Relaxed structures from a DFT study of P at the Σ9 (221)[1-10] symmetric tilt grain boundary in bcc Mo

They can include metastable forms and reference structures, such as a clean host or a free molecule. Learned potentials proposed many of the starting structures, and made any amorphous part.

A periodic cell (143 Mo and 1 P atoms), relaxed in r2SCAN with the first 21 atoms held:
144
Lattice="6.6838 6.6838 0 -6.6838 6.6838 0 0 0 25.7116" pbc="T T T"
Mo -2.228 5.874 0.525
Mo 2.228 5.874 0.525
Mo 0 12.558 0.525
Mo 0 4.36 0.55
Mo -2.228 11.044 0.55
Mo 2.228 11.044 0.55
Mo -2.228 2.847 0.97
Mo 2.228 2.847 0.97
Mo 0 9.531 0.97
Mo 0 1.44 1.784
Mo -2.228 8.124 1.784
Mo 2.228 8.124 1.784
Mo -2.228 5.255 23.908
Mo 2.228 5.255 23.908
Mo 0 11.939 23.908
Mo -4.456 6.87 24.622
Mo 0 6.87 24.622
Mo 4.456 6.87 24.622
Mo 0 1.664 24.924
Mo -2.228 8.348 24.924
Mo 2.228 8.348 24.924
Mo -4.456 6.618 2.276
Mo 0 6.619 2.276
Mo 4.455 6.618 2.275
Mo -2.228 5.056 2.837
Mo 2.228 5.056 2.838
Mo -0.001 11.74 2.837
Mo 0 3.609 3.246
Mo -2.228 10.292 3.246
Mo 2.228 10.292 3.246
Mo -4.456 8.814 3.802
Mo -0.001 8.815 3.802
Mo 4.457 8.814 3.802
Mo 0 0.662 4.362
Mo -2.229 7.346 4.363
Mo 2.227 7.346 4.362
Mo -4.456 5.846 4.869
Mo 0 5.846 4.872
Mo 4.455 5.846 4.871
Mo -2.229 4.356 5.387
Mo 2.228 4.358 5.386
Mo -0.001 11.041 5.387
Mo 0.001 2.875 5.914
Mo -2.229 9.559 5.914
Mo 2.228 9.557 5.913
Mo -4.457 8.078 6.435
Mo -0.003 8.077 6.434
Mo 4.456 8.077 6.433
Mo -2.228 6.59 6.966
Mo 2.228 6.588 6.969
Mo 0 13.274 6.966
Mo -4.455 5.106 7.498
Mo 0.003 5.106 7.493
Mo 4.454 5.107 7.493
Mo -2.224 3.615 8.003
Mo 2.228 3.618 8.012
Mo -0.005 10.299 8.003
Mo -0.001 2.142 8.532
Mo -2.229 8.827 8.533
Mo 2.228 8.826 8.52
Mo -4.456 7.34 9.063
Mo -0.005 7.332 9.066
Mo 4.46 7.332 9.066
Mo -2.22 5.85 9.58
Mo 2.228 5.859 9.588
Mo -0.008 12.533 9.58
Mo -0.004 4.384 10.146
Mo -2.226 11.067 10.146
Mo 2.228 11.066 10.105
Mo -2.236 2.898 10.634
Mo 2.227 2.911 10.642
Mo 0.006 9.582 10.634
Mo 2.229 8.135 11.039
Mo -0.006 1.486 11.064
Mo -2.221 8.169 11.064
Mo -4.456 6.598 11.643
Mo -0.014 6.542 11.732
Mo 4.469 6.542 11.733
Mo -2.247 5.071 12.055
Mo 2.228 5.083 12.073
Mo 0.016 11.756 12.053
Mo 0.019 0.767 13.376
Mo -2.262 2.319 13.408
Mo 2.229 2.31 13.394
Mo -2.247 7.448 13.376
Mo 2.226 7.522 13.384
Mo 0.029 9 13.408
Mo -0.019 3.798 13.829
Mo -2.211 10.483 13.832
P 2.227 10.364 14.293
Mo 2.228 5.214 14.633
Mo -2.27 5.174 14.687
Mo 0.043 11.86 14.684
Mo -0.024 6.707 15.106
Mo 4.479 6.708 15.105
Mo -4.456 6.75 15.138
Mo 0.009 1.601 15.689
Mo -2.237 8.285 15.689
Mo 2.228 8.25 15.752
Mo -2.219 3.025 16.144
Mo 2.228 3.049 16.111
Mo -0.008 9.709 16.143
Mo -4.457 4.519 16.706
Mo 0.004 4.533 16.652
Mo 4.453 4.533 16.651
Mo -2.224 6 17.229
Mo 2.227 5.995 17.212
Mo -0.006 12.684 17.228
Mo -4.456 7.499 17.736
Mo -0.011 7.497 17.738
Mo 4.465 7.497 17.737
Mo -0.005 2.316 18.245
Mo -2.225 9 18.244
Mo 2.227 8.986 18.284
Mo -2.225 3.802 18.791
Mo 2.228 3.795 18.776
Mo -0.003 10.485 18.791
Mo -4.457 5.289 19.317
Mo 0.004 5.285 19.295
Mo 4.45 5.286 19.295
Mo 0.002 0.097 19.839
Mo -2.23 6.781 19.838
Mo 2.228 6.773 19.84
Mo -4.456 8.268 20.356
Mo -0.004 8.261 20.361
Mo 4.46 8.261 20.361
Mo -0.001 3.076 20.875
Mo -2.228 9.76 20.875
Mo 2.228 9.76 20.883
Mo -2.226 4.553 21.393
Mo 2.227 4.553 21.392
Mo -0.003 11.237 21.393
Mo -4.456 6.058 21.943
Mo 0 6.057 21.939
Mo 4.455 6.056 21.939
Mo 0.001 0.852 22.448
Mo -2.231 7.537 22.448
Mo 2.227 7.535 22.449
Mo -2.228 2.335 23.019
Mo 2.228 2.337 23.015
Mo -0.001 9.019 23.019
Mo -0.001 3.822 23.498
Mo -2.23 10.506 23.497
Mo 2.228 10.506 23.497

A slab (143 Mo and 1 P atoms), relaxed in r2SCAN with the first 21 atoms held:
144
Lattice="6.6838 6.6838 0 -6.6838 6.6838 0 0 0 37.46" pbc="T T F"
Mo -2.228 5.254 17.166
Mo 2.228 5.254 17.166
Mo 0 11.938 17.166
Mo -4.456 6.879 17.912
Mo 0 6.879 17.912
Mo 4.456 6.879 17.912
Mo 0 1.674 18.195
Mo -2.228 8.359 18.195
Mo 2.228 8.358 18.195
Mo 0 4.345 19.529
Mo -2.228 5.859 19.489
Mo 2.228 5.86 19.489
Mo -2.228 11.029 19.529
Mo 2.228 11.029 19.529
Mo 0 12.543 19.489
Mo -2.228 2.831 19.951
Mo 2.228 2.831 19.951
Mo 0 9.515 19.951
Mo 0 1.417 20.765
Mo -2.228 8.102 20.765
Mo 2.228 8.101 20.765
Mo 0.023 0.944 6.501
Mo -2.253 7.628 6.501
P 2.227 7.727 6.605
Mo -2.188 2.342 6.976
Mo 2.227 2.36 6.956
Mo -0.042 9.026 6.976
Mo 0.004 3.878 7.423
Mo 2.227 10.51 7.419
Mo -2.234 10.562 7.423
Mo 2.227 5.358 7.827
Mo -2.221 5.328 7.852
Mo -0.009 12.012 7.852
Mo -4.457 6.763 8.288
Mo 0.025 6.803 8.285
Mo 4.429 6.803 8.285
Mo 0.003 1.597 8.873
Mo -2.233 8.281 8.873
Mo 2.227 8.306 8.982
Mo -2.216 3.077 9.416
Mo 2.227 3.06 9.412
Mo -0.014 9.761 9.416
Mo -4.457 4.552 9.9
Mo 0.004 4.565 9.91
Mo 4.451 4.565 9.91
Mo -2.217 6.052 10.433
Mo -0.012 12.736 10.433
Mo 2.227 6.046 10.453
Mo -4.457 7.529 10.974
Mo -0.001 7.541 10.971
Mo 4.455 7.541 10.971
Mo 0.004 2.351 11.536
Mo -2.233 9.034 11.536
Mo 2.227 9.038 11.553
Mo 2.227 3.835 12.045
Mo -2.229 3.838 12.053
Mo 0 10.522 12.053
Mo -4.456 5.329 12.557
Mo -0.001 5.329 12.562
Mo 4.456 5.329 12.562
Mo -0.002 0.127 13.098
Mo -2.227 6.811 13.098
Mo 2.228 6.806 13.097
Mo -4.456 8.287 13.627
Mo -0.002 8.289 13.629
Mo 4.457 8.289 13.629
Mo 0.001 3.097 14.129
Mo -2.23 9.78 14.129
Mo 2.228 9.783 14.139
Mo -2.228 4.571 14.646
Mo 2.228 4.569 14.646
Mo 0 11.255 14.646
Mo -4.456 6.064 15.194
Mo 0.002 6.062 15.198
Mo 4.454 6.062 15.198
Mo 0.001 0.858 15.711
Mo -2.229 7.542 15.711
Mo 2.228 7.545 15.714
Mo -2.225 2.339 16.27
Mo 2.228 2.339 16.265
Mo -0.003 9.023 16.27
Mo 0 3.828 16.747
Mo -2.228 10.512 16.747
Mo 2.228 10.513 16.745
Mo -4.456 6.59 21.27
Mo 0 6.59 21.269
Mo 4.456 6.59 21.269
Mo -2.228 5.025 21.813
Mo 2.228 5.024 21.812
Mo 0 11.709 21.813
Mo 0 3.573 22.231
Mo -2.228 10.257 22.231
Mo 2.228 10.257 22.23
Mo -4.456 8.777 22.796
Mo 0 8.777 22.796
Mo 4.455 8.777 22.796
Mo -0.001 0.627 23.35
Mo -2.228 7.311 23.35
Mo 2.227 7.312 23.349
Mo -4.457 5.809 23.847
Mo -0.001 5.809 23.847
Mo 4.455 5.809 23.847
Mo -2.229 4.323 24.363
Mo 2.227 4.323 24.363
Mo -0.001 11.007 24.363
Mo -0.001 2.846 24.899
Mo -2.229 9.53 24.899
Mo 2.227 9.53 24.899
Mo -4.457 8.039 25.414
Mo -0.001 8.039 25.414
Mo 4.455 8.039 25.414
Mo -2.229 6.547 25.931
Mo 2.227 6.547 25.932
Mo -0.001 13.23 25.931
Mo -4.457 5.058 26.486
Mo -0.001 5.058 26.486
Mo 4.455 5.058 26.486
Mo -2.229 3.567 27.019
Mo 2.227 3.567 27.019
Mo -0.001 10.251 27.019
Mo -0.001 2.078 27.551
Mo -2.229 8.762 27.551
Mo 2.227 8.762 27.551
Mo -4.457 7.267 28.061
Mo -0.001 7.267 28.061
Mo 4.455 7.267 28.061
Mo -2.229 5.791 28.597
Mo 2.227 5.791 28.597
Mo -0.001 12.475 28.597
Mo -0.002 4.309 29.168
Mo -2.229 10.993 29.168
Mo 2.226 10.993 29.168
Mo -2.229 2.851 29.606
Mo 2.227 2.851 29.606
Mo -0.001 9.535 29.606
Mo -0.002 1.384 30.042
Mo -2.23 8.068 30.042
Mo 2.226 8.068 30.042
Mo -4.458 6.557 30.513
Mo -0.002 6.557 30.513
Mo 4.454 6.557 30.513
Mo -2.23 5.13 30.969
Mo 2.226 5.13 30.969
Mo -0.002 11.814 30.969

A slab (144 Mo and 1 P atoms), relaxed in r2SCAN with the first 21 atoms held:
145
Lattice="6.6838 6.6838 0 -6.6838 6.6838 0 0 0 37.46" pbc="T T F"
Mo -2.228 5.254 17.166
Mo 2.228 5.254 17.166
Mo 0 11.938 17.166
Mo -4.456 6.879 17.912
Mo 0 6.879 17.912
Mo 4.456 6.879 17.912
Mo 0 1.674 18.195
Mo -2.228 8.359 18.195
Mo 2.228 8.358 18.195
Mo 0 4.345 19.529
Mo -2.228 5.859 19.489
Mo 2.228 5.86 19.489
Mo -2.228 11.029 19.529
Mo 2.228 11.029 19.529
Mo 0 12.543 19.489
Mo -2.228 2.831 19.951
Mo 2.228 2.831 19.951
Mo 0 9.515 19.951
Mo 0 1.417 20.765
Mo -2.228 8.102 20.765
Mo 2.228 8.101 20.765
P 2.227 4.546 5.728
Mo 0.023 0.912 6.492
Mo 2.228 7.468 6.463
Mo -2.251 7.596 6.491
Mo -2.252 2.304 6.942
Mo 2.228 2.376 6.875
Mo 0.023 8.988 6.942
Mo 0.017 3.868 7.349
Mo -2.245 10.552 7.349
Mo 2.228 10.498 7.4
Mo -2.212 5.314 7.846
Mo -0.015 11.998 7.846
Mo 2.228 5.371 7.963
Mo -4.456 6.75 8.296
Mo -0.016 6.806 8.355
Mo 4.471 6.806 8.355
Mo 0.022 1.599 8.844
Mo -2.25 8.283 8.844
Mo 2.228 8.27 8.876
Mo -2.222 3.067 9.388
Mo 2.228 3.059 9.417
Mo -0.006 9.751 9.388
Mo -4.456 4.557 9.896
Mo -0.002 4.557 9.911
Mo 4.458 4.557 9.911
Mo -2.232 6.043 10.451
Mo 2.228 6.065 10.509
Mo 0.004 12.726 10.451
Mo -4.456 7.54 10.969
Mo -0.011 7.546 10.979
Mo 4.467 7.546 10.979
Mo -0.001 2.348 11.531
Mo -2.227 9.032 11.531
Mo 2.228 9.035 11.527
Mo -2.231 3.834 12.045
Mo 0.003 10.518 12.045
Mo 2.228 3.831 12.053
Mo -4.456 5.323 12.556
Mo -0.011 5.322 12.568
Mo 4.467 5.322 12.568
Mo 0.003 0.125 13.095
Mo -2.231 6.809 13.095
Mo 2.228 6.809 13.097
Mo -4.456 8.282 13.625
Mo 0 8.285 13.629
Mo 4.456 8.285 13.629
Mo -0.002 3.094 14.126
Mo -2.226 9.778 14.126
Mo 2.228 9.779 14.131
Mo -2.231 4.568 14.648
Mo 2.228 4.568 14.647
Mo 0.003 11.252 14.648
Mo -4.456 6.061 15.197
Mo -0.002 6.062 15.197
Mo 4.457 6.062 15.197
Mo 0.002 0.858 15.713
Mo -2.23 7.542 15.713
Mo 2.228 7.543 15.715
Mo -2.226 2.339 16.264
Mo 2.228 2.339 16.264
Mo -0.002 9.023 16.264
Mo 0 3.827 16.75
Mo -2.228 10.511 16.749
Mo 2.228 10.511 16.749
Mo -4.456 6.591 21.27
Mo 0 6.591 21.27
Mo 4.455 6.591 21.27
Mo -2.228 5.025 21.813
Mo 2.228 5.025 21.813
Mo 0 11.709 21.813
Mo 0 3.574 22.231
Mo -2.228 10.258 22.231
Mo 2.228 10.257 22.231
Mo -4.456 8.778 22.796
Mo 0 8.778 22.796
Mo 4.456 8.778 22.796
Mo 0 0.629 23.35
Mo -2.228 7.313 23.349
Mo 2.228 7.313 23.35
Mo -4.456 5.81 23.847
Mo 0 5.81 23.847
Mo 4.456 5.81 23.847
Mo -2.228 4.325 24.363
Mo 2.228 4.325 24.363
Mo 0 11.009 24.363
Mo 0 2.848 24.899
Mo -2.228 9.532 24.899
Mo 2.228 9.532 24.899
Mo -4.456 8.041 25.413
Mo 0 8.041 25.414
Mo 4.455 8.041 25.414
Mo -2.228 6.549 25.931
Mo 2.228 6.549 25.931
Mo 0 13.233 25.931
Mo -4.456 5.06 26.486
Mo 0 5.06 26.486
Mo 4.455 5.06 26.486
Mo -2.228 3.569 27.018
Mo 2.228 3.569 27.018
Mo -0.001 10.253 27.018
Mo 0 2.081 27.55
Mo -2.228 8.765 27.55
Mo 2.227 8.765 27.55
Mo -4.456 7.27 28.061
Mo -0.001 7.27 28.061
Mo 4.455 7.27 28.061
Mo -2.229 5.794 28.597
Mo 2.227 5.794 28.597
Mo -0.001 12.478 28.597
Mo -0.001 4.313 29.167
Mo -2.229 10.996 29.167
Mo 2.227 10.996 29.168
Mo -2.229 2.855 29.606
Mo 2.227 2.855 29.606
Mo -0.001 9.539 29.606
Mo -0.001 1.387 30.042
Mo -2.229 8.071 30.042
Mo 2.227 8.071 30.042
Mo -4.457 6.56 30.512
Mo -0.001 6.561 30.512
Mo 4.455 6.561 30.512
Mo -2.229 5.133 30.969
Mo 2.227 5.133 30.969
Mo -0.001 11.817 30.969

A slab (143 Mo and 1 P atoms), relaxed in r2SCAN with the first 21 atoms held:
144
Lattice="6.6838 6.6838 0 -6.6838 6.6838 0 0 0 37.46" pbc="T T F"
Mo -2.228 5.254 17.166
Mo 2.228 5.254 17.166
Mo 0 11.938 17.166
Mo -4.456 6.879 17.912
Mo 0 6.879 17.912
Mo 4.456 6.879 17.912
Mo 0 1.674 18.195
Mo -2.228 8.359 18.195
Mo 2.228 8.358 18.195
Mo 0 4.345 19.529
Mo -2.228 5.859 19.489
Mo 2.228 5.86 19.489
Mo -2.228 11.029 19.529
Mo 2.228 11.029 19.529
Mo 0 12.543 19.489
Mo -2.228 2.831 19.951
Mo 2.228 2.831 19.951
Mo 0 9.515 19.951
Mo 0 1.417 20.765
Mo -2.228 8.102 20.765
Mo 2.228 8.101 20.765
Mo 0 0.929 6.495
Mo -2.228 7.613 6.495
Mo 2.228 7.613 6.495
Mo -2.228 2.35 6.953
Mo 2.228 2.35 6.953
Mo 0 9.034 6.953
Mo 0 3.865 7.425
Mo -2.228 10.549 7.425
Mo 2.228 10.549 7.425
Mo -2.228 5.331 7.86
Mo 2.228 5.331 7.86
Mo 0 12.015 7.86
Mo -4.456 6.792 8.3
Mo 0 6.792 8.3
Mo 4.456 6.792 8.3
Mo 0 1.588 8.87
Mo -2.228 8.272 8.87
Mo 2.228 8.272 8.87
Mo -2.228 3.066 9.408
Mo 2.228 3.066 9.408
Mo 0 9.75 9.408
Mo -4.456 4.557 9.912
Mo 0 4.557 9.912
Mo 4.456 4.557 9.912
Mo -2.228 6.05 10.451
Mo 2.228 6.05 10.451
Mo 0 12.733 10.451
Mo -4.456 7.539 10.979
Mo 0 7.539 10.979
Mo 4.456 7.539 10.979
Mo 0 2.344 11.539
Mo -2.228 9.028 11.539
Mo 2.228 9.028 11.539
Mo -2.228 3.833 12.052
Mo 2.228 3.833 12.052
Mo 0 10.517 12.052
Mo -4.456 5.326 12.561
Mo 0 5.326 12.561
Mo 4.456 5.326 12.561
Mo 0 0.123 13.1
Mo -2.228 6.807 13.1
Mo 2.228 6.806 13.1
Mo -4.456 8.284 13.628
Mo 0 8.284 13.628
Mo 4.456 8.284 13.628
Mo 0 3.094 14.13
Mo -2.228 9.778 14.13
Mo 2.228 9.778 14.13
Mo -2.228 4.568 14.646
Mo 2.228 4.568 14.646
Mo 0 11.251 14.646
Mo -4.456 6.059 15.198
Mo 0 6.059 15.197
Mo 4.456 6.059 15.197
Mo 0 0.857 15.712
Mo -2.228 7.541 15.712
Mo 2.228 7.542 15.713
Mo -2.228 2.338 16.265
Mo 2.228 2.339 16.266
Mo 0 9.022 16.265
Mo 0 3.828 16.75
Mo -2.228 10.512 16.75
Mo 2.228 10.511 16.751
Mo -4.456 6.588 21.272
Mo 0 6.592 21.271
Mo 4.456 6.592 21.272
Mo -2.229 5.023 21.811
Mo 2.228 5.029 21.811
Mo 0.001 11.707 21.811
Mo 0 3.575 22.234
Mo -2.228 10.259 22.234
Mo 2.228 10.257 22.233
Mo -4.456 8.784 22.784
Mo -0.001 8.777 22.796
Mo 4.457 8.776 22.795
Mo 0 0.631 23.354
Mo -2.229 7.315 23.354
Mo 2.228 7.314 23.354
Mo -4.456 5.811 23.845
Mo 0.001 5.809 23.846
Mo 4.454 5.809 23.846
Mo -2.225 4.321 24.362
Mo 2.228 4.328 24.365
Mo -0.003 11.005 24.362
Mo 0.001 2.847 24.901
Mo -2.23 9.531 24.902
Mo 2.228 9.527 24.905
Mo -4.456 8.045 25.407
Mo 0.006 8.043 25.422
Mo 4.449 8.043 25.422
Mo 2.228 6.538 25.941
Mo -2.222 6.551 25.914
Mo -0.007 13.235 25.914
Mo -4.456 5.059 26.468
Mo -0.004 5.057 26.497
Mo 4.459 5.057 26.497
Mo -2.231 3.561 27.025
Mo 2.228 3.562 27.037
Mo 0.002 10.244 27.025
Mo -0.006 2.082 27.548
Mo -2.223 8.766 27.548
Mo 2.228 8.77 27.564
Mo -4.456 7.265 27.998
Mo 0.013 7.276 28.074
Mo 4.442 7.276 28.074
Mo -2.227 5.802 28.546
Mo -0.002 12.486 28.546
Mo 2.227 5.776 28.602
Mo -0.014 4.287 29.195
Mo -2.215 10.971 29.195
Mo 2.228 11.041 29.171
Mo 2.228 2.84 29.611
Mo -2.235 2.87 29.637
Mo 0.006 9.554 29.637
Mo 0.029 1.34 30.003
Mo -2.258 8.024 30.003
Mo 2.228 8.102 30.069
Mo 0.013 6.543 30.507
Mo 4.442 6.543 30.507
P -4.456 6.635 30.467
Mo -2.31 5.218 30.9
Mo 0.08 11.902 30.901
Mo 2.228 5.141 30.977
